Relaxed structures: Fm-3m CdO(100) on F-43m GaP(100)

5 cells of CdO(100) on 4 of GaP(100), with [031] along [01-1]; the film is strained by +3.3% and +3.3% in the plane and −2.8% along its normal. The learned potential PET-MAD placed the film on the substrate, for up to three pairs of terminations. DFT then relaxed up to 6 Å on each side of the interface, with the rest of the substrate held and the rest of the film rigid, and the same atoms of each slab alone.

The interface (50 Cd, 28 Ga, 50 O and 28 P atoms), relaxed in r2SCAN+rVV10:
156
Lattice="0 7.6854 0 -7.6854 0 0 0 0 53.76" pbc="T T F"
Ga -5.764 1.923 6.912
Ga -1.921 5.766 6.912
P -1.918 0.254 7.043
P -1.916 3.591 7.043
P -5.761 4.096 7.043
P -5.759 7.434 7.043
Ga -7.683 3.841 8.491
Ga -3.838 3.842 8.49
Ga -7.681 7.685 8.49
Ga -3.84 7.684 8.491
P -7.679 1.92 9.875
P -3.845 1.92 9.873
P -3.836 5.762 9.875
P -0.002 5.763 9.873
Ga -5.759 1.921 11.229
Ga -1.92 1.922 11.222
Ga -5.763 5.765 11.222
Ga -1.917 5.763 11.229
P -5.764 0 12.583
P -1.921 0 12.583
P -5.764 3.843 12.583
P -1.921 3.843 12.583
Ga -3.843 0 13.941
Ga 0 0 13.941
Ga -3.843 3.843 13.941
Ga 0 3.843 13.941
P -3.843 1.921 15.3
P 0 1.921 15.3
P -3.843 5.764 15.3
P 0 5.764 15.3
Ga -5.764 1.921 16.659
Ga -1.921 1.921 16.659
Ga -5.764 5.764 16.659
Ga -1.921 5.764 16.659
P -5.764 0 18.017
P -1.921 0 18.017
P -5.764 3.843 18.017
P -1.921 3.843 18.017
Ga -3.835 3.869 19.391
Ga 0 3.865 19.376
Ga -3.842 7.663 19.376
Ga -0.007 7.66 19.391
P -3.837 1.913 20.695
P -0.002 1.93 20.695
P -7.684 5.75 20.794
P -3.845 5.778 20.794
Ga -5.762 1.923 22.041
Ga -1.92 1.92 22.048
Ga -5.765 5.767 22.195
Ga -1.922 5.762 22.179
P -5.934 0.078 23.527
P -1.673 0.053 23.515
P -5.591 3.772 23.524
P -2.167 3.785 23.514
Ga -3.795 0.46 24.191
Ga -0.044 3.376 24.186
O -3.696 1.047 25.986
O -0.139 2.787 25.982
Cd -1.004 0.172 26.077
Cd -2.822 3.636 26.081
Cd -5.762 1.911 26.239
Cd -7.225 5.073 26.405
O -1.924 5.754 26.386
Cd -4.281 6.424 26.403
O -4.984 4.297 26.472
O -6.526 7.197 26.468
O -1.161 0.472 28.423
O -2.665 3.341 28.427
Cd -3.416 1.15 28.499
O -5.759 1.907 28.54
Cd -0.412 2.664 28.5
Cd -4.98 4.158 28.628
O -7.356 4.878 28.617
Cd -1.914 5.75 28.577
O -4.16 6.624 28.617
Cd -6.531 7.342 28.626
Cd -1.145 0.37 30.826
O -3.451 1.139 30.826
Cd -5.757 1.907 30.826
O -0.377 2.676 30.826
Cd -2.682 3.444 30.826
O -4.988 4.213 30.826
Cd -7.294 4.981 30.826
O -1.914 5.75 30.826
Cd -4.22 6.519 30.826
O -6.525 7.287 30.826
O -1.145 0.37 33.114
Cd -3.451 1.139 33.114
O -5.757 1.907 33.114
Cd -0.377 2.676 33.114
O -2.682 3.444 33.114
Cd -4.988 4.213 33.114
O -7.294 4.981 33.114
Cd -1.914 5.75 33.114
O -4.22 6.519 33.114
Cd -6.525 7.287 33.114
Cd -1.145 0.37 35.401
O -3.451 1.139 35.401
Cd -5.757 1.907 35.401
O -0.377 2.676 35.401
Cd -2.682 3.444 35.401
O -4.988 4.213 35.401
Cd -7.294 4.981 35.401
O -1.914 5.75 35.401
Cd -4.22 6.519 35.401
O -6.525 7.287 35.401
O -1.145 0.37 37.689
Cd -3.451 1.139 37.689
O -5.757 1.907 37.689
Cd -0.377 2.676 37.689
O -2.682 3.444 37.689
Cd -4.988 4.213 37.689
O -7.294 4.981 37.689
Cd -1.914 5.75 37.689
O -4.22 6.519 37.689
Cd -6.525 7.287 37.689
Cd -1.145 0.37 39.977
O -3.451 1.139 39.977
Cd -5.757 1.907 39.977
O -0.377 2.676 39.977
Cd -2.682 3.444 39.977
O -4.988 4.213 39.977
Cd -7.294 4.981 39.977
O -1.914 5.75 39.977
Cd -4.22 6.519 39.977
O -6.525 7.287 39.977
O -1.145 0.37 42.264
Cd -3.451 1.139 42.264
O -5.757 1.907 42.264
Cd -0.377 2.676 42.264
O -2.682 3.444 42.264
Cd -4.988 4.213 42.264
O -7.294 4.981 42.264
Cd -1.914 5.75 42.264
O -4.22 6.519 42.264
Cd -6.525 7.287 42.264
Cd -1.145 0.368 44.537
O -3.453 1.139 44.53
Cd -5.756 1.905 44.537
O -0.379 2.676 44.53
Cd -2.682 3.442 44.537
O -4.99 4.213 44.53
Cd -7.293 4.979 44.537
O -1.916 5.75 44.53
Cd -4.219 6.516 44.537
O -6.527 7.287 44.53
O -1.148 0.37 46.816
Cd -3.448 1.137 46.794
O -5.759 1.907 46.816
Cd -0.374 2.675 46.794
O -2.685 3.445 46.816
Cd -4.985 4.212 46.794
O -7.296 4.982 46.816
Cd -1.911 5.749 46.794
O -4.222 6.519 46.816
Cd -6.522 7.286 46.794

The strained slab of Fm-3m CdO(100) alone (50 Cd and 50 O atoms), relaxed in r2SCAN+rVV10:
100
Lattice="0 7.6854 0 -7.6854 0 0 0 0 33.6" pbc="T T F"
O -3.449 1.14 6.529
O -0.375 2.677 6.529
O -4.986 4.214 6.529
O -1.912 5.751 6.529
O -6.523 7.288 6.529
Cd -1.139 0.368 6.551
Cd -5.75 1.905 6.551
Cd -2.676 3.443 6.551
Cd -7.287 4.98 6.551
Cd -4.213 6.517 6.551
O -1.142 0.371 8.818
Cd -3.447 1.136 8.807
O -5.754 1.908 8.818
Cd -0.373 2.673 8.807
O -2.679 3.445 8.818
Cd -4.984 4.21 8.807
O -7.291 4.982 8.818
Cd -1.91 5.748 8.807
O -4.216 6.52 8.818
Cd -6.521 7.285 8.807
Cd -1.141 0.371 11.081
O -3.446 1.139 11.081
Cd -5.752 1.908 11.081
O -0.372 2.676 11.081
Cd -2.678 3.445 11.081
O -4.984 4.213 11.081
Cd -7.289 4.982 11.081
O -1.909 5.75 11.081
Cd -4.215 6.519 11.081
O -6.521 7.287 11.081
O -1.141 0.371 13.369
Cd -3.446 1.139 13.369
O -5.752 1.908 13.369
Cd -0.372 2.676 13.369
O -2.678 3.445 13.369
Cd -4.984 4.213 13.369
O -7.289 4.982 13.369
Cd -1.909 5.75 13.369
O -4.215 6.519 13.369
Cd -6.521 7.287 13.369
Cd -1.141 0.371 15.656
O -3.446 1.139 15.656
Cd -5.752 1.908 15.656
O -0.372 2.676 15.656
Cd -2.678 3.445 15.656
O -4.984 4.213 15.656
Cd -7.289 4.982 15.656
O -1.909 5.75 15.656
Cd -4.215 6.519 15.656
O -6.521 7.287 15.656
O -1.141 0.371 17.944
Cd -3.446 1.139 17.944
O -5.752 1.908 17.944
Cd -0.372 2.676 17.944
O -2.678 3.445 17.944
Cd -4.984 4.213 17.944
O -7.289 4.982 17.944
Cd -1.909 5.75 17.944
O -4.215 6.519 17.944
Cd -6.521 7.287 17.944
Cd -1.141 0.371 20.231
O -3.446 1.139 20.231
Cd -5.752 1.908 20.231
O -0.372 2.676 20.231
Cd -2.678 3.445 20.231
O -4.984 4.213 20.231
Cd -7.289 4.982 20.231
O -1.909 5.75 20.231
Cd -4.215 6.519 20.231
O -6.521 7.287 20.231
O -1.141 0.371 22.519
Cd -3.446 1.139 22.519
O -5.752 1.908 22.519
Cd -0.372 2.676 22.519
O -2.678 3.445 22.519
Cd -4.984 4.213 22.519
O -7.289 4.982 22.519
Cd -1.909 5.75 22.519
O -4.215 6.519 22.519
Cd -6.521 7.287 22.519
Cd -1.141 0.368 24.792
O -3.448 1.139 24.785
Cd -5.752 1.905 24.792
O -0.374 2.677 24.785
Cd -2.678 3.443 24.792
O -4.985 4.214 24.785
Cd -7.289 4.98 24.792
O -1.911 5.751 24.785
Cd -4.215 6.517 24.792
O -6.522 7.288 24.785
Cd -3.443 1.138 27.049
Cd -0.369 2.675 27.049
Cd -4.98 4.212 27.049
Cd -1.906 5.749 27.049
Cd -6.518 7.286 27.049
O -1.143 0.371 27.071
O -5.755 1.908 27.071
O -2.68 3.445 27.071
O -7.292 4.982 27.071
O -4.218 6.519 27.071

The interface (50 Cd, 28 Ga, 50 O and 28 P atoms), relaxed in r2SCAN+rVV10:
156
Lattice="0 7.6854 0 -7.6854 0 0 0 0 56" pbc="T T F"
P -1.919 3.831 7.116
P -5.761 7.674 7.116
Ga -4.31 -0.001 8.813
Ga -3.376 3.841 8.809
Ga -0.467 3.842 8.813
Ga -7.219 7.684 8.809
P -7.683 1.92 10.091
P -3.843 1.922 10.091
P -3.841 5.763 10.091
P 0 5.765 10.091
Ga -5.763 1.947 11.471
Ga -1.92 1.894 11.469
Ga -5.763 5.737 11.469
Ga -1.92 5.79 11.471
P -5.765 3.842 12.84
P -1.922 3.842 12.813
P -5.765 7.684 12.813
P -1.922 7.685 12.84
Ga -3.843 0 14.179
Ga 0 0 14.179
Ga -3.843 3.843 14.179
Ga 0 3.843 14.179
P -3.843 1.921 15.538
P 0 1.921 15.538
P -3.843 5.764 15.538
P 0 5.764 15.538
Ga -5.764 1.921 16.896
Ga -1.921 1.921 16.896
Ga -5.764 5.764 16.896
Ga -1.921 5.764 16.896
P -5.764 0 18.255
P -1.921 0 18.255
P -5.764 3.843 18.255
P -1.921 3.843 18.255
Ga -3.843 0 19.614
Ga 0 0 19.614
Ga -3.843 3.843 19.614
Ga 0 3.843 19.614
P -7.655 1.932 20.965
P -3.841 1.928 20.964
P -3.864 5.748 20.988
P -0.003 5.756 20.991
Ga -1.897 1.941 22.289
Ga -1.931 5.733 22.349
Ga -5.747 1.958 22.355
Ga -5.783 5.731 22.384
P -1.921 0.033 23.637
P -5.894 0.028 23.706
P -1.795 3.789 23.727
P -5.815 3.814 23.83
Ga -3.763 4.274 24.831
Ga -3.905 7.345 24.781
Ga -0.104 7.479 25.164
Ga -0.011 3.949 25.396
P -3.319 5.877 26.378
P -0.078 1.702 26.597
O -1.409 1.606 27.47
Cd -5.98 1.171 28.298
Cd -7.588 4.372 28.298
Cd -4.908 5.844 28.326
Cd -1.721 7.087 28.31
Cd -3.229 2.778 28.375
O -5.429 3.572 28.441
O -7.069 6.604 28.449
O -3.879 0.565 28.463
O -2.065 4.685 28.495
O -6.292 1.222 30.59
Cd -0.814 1.95 30.647
O -0.025 4.164 30.645
O -4.633 5.812 30.608
O -1.574 7.383 30.584
Cd -3.865 0.401 30.663
O -3.041 2.666 30.665
Cd -5.441 3.492 30.661
Cd -2.343 4.968 30.654
Cd -6.996 6.6 30.658
O -3.889 0.406 32.906
Cd -6.194 1.174 32.906
O -0.814 1.943 32.906
Cd -3.12 2.711 32.906
O -5.426 3.48 32.906
Cd -0.046 4.248 32.906
O -2.351 5.017 32.906
Cd -4.657 5.785 32.906
O -6.963 6.554 32.906
Cd -1.583 7.323 32.906
Cd -3.889 0.406 35.194
O -6.194 1.174 35.194
Cd -0.814 1.943 35.194
O -3.12 2.711 35.194
Cd -5.426 3.48 35.194
O -0.046 4.248 35.194
Cd -2.351 5.017 35.194
O -4.657 5.785 35.194
Cd -6.963 6.554 35.194
O -1.583 7.323 35.194
O -3.889 0.406 37.481
Cd -6.194 1.174 37.481
O -0.814 1.943 37.481
Cd -3.12 2.711 37.481
O -5.426 3.48 37.481
Cd -0.046 4.248 37.481
O -2.351 5.017 37.481
Cd -4.657 5.785 37.481
O -6.963 6.554 37.481
Cd -1.583 7.323 37.481
Cd -3.889 0.406 39.769
O -6.194 1.174 39.769
Cd -0.814 1.943 39.769
O -3.12 2.711 39.769
Cd -5.426 3.48 39.769
O -0.046 4.248 39.769
Cd -2.351 5.017 39.769
O -4.657 5.785 39.769
Cd -6.963 6.554 39.769
O -1.583 7.323 39.769
O -3.889 0.406 42.056
Cd -6.194 1.174 42.056
O -0.814 1.943 42.056
Cd -3.12 2.711 42.056
O -5.426 3.48 42.056
Cd -0.046 4.248 42.056
O -2.351 5.017 42.056
Cd -4.657 5.785 42.056
O -6.963 6.554 42.056
Cd -1.583 7.323 42.056
Cd -3.889 0.406 44.344
O -6.194 1.174 44.344
Cd -0.814 1.943 44.344
O -3.12 2.711 44.344
Cd -5.426 3.48 44.344
O -0.046 4.248 44.344
Cd -2.351 5.017 44.344
O -4.657 5.785 44.344
Cd -6.963 6.554 44.344
O -1.583 7.323 44.344
O -3.89 0.406 46.61
Cd -6.194 1.172 46.617
O -0.816 1.943 46.61
Cd -3.12 2.709 46.617
O -5.428 3.48 46.61
Cd -0.046 4.246 46.617
O -2.353 5.017 46.61
Cd -4.657 5.783 46.617
O -6.965 6.554 46.61
Cd -1.583 7.32 46.617
Cd -3.885 0.405 48.874
O -6.197 1.175 48.896
Cd -0.811 1.942 48.874
O -3.123 2.712 48.896
Cd -5.423 3.479 48.874
O -0.048 4.249 48.896
Cd -2.348 5.016 48.874
O -4.66 5.786 48.896
Cd -6.96 6.553 48.874
O -1.585 7.323 48.896
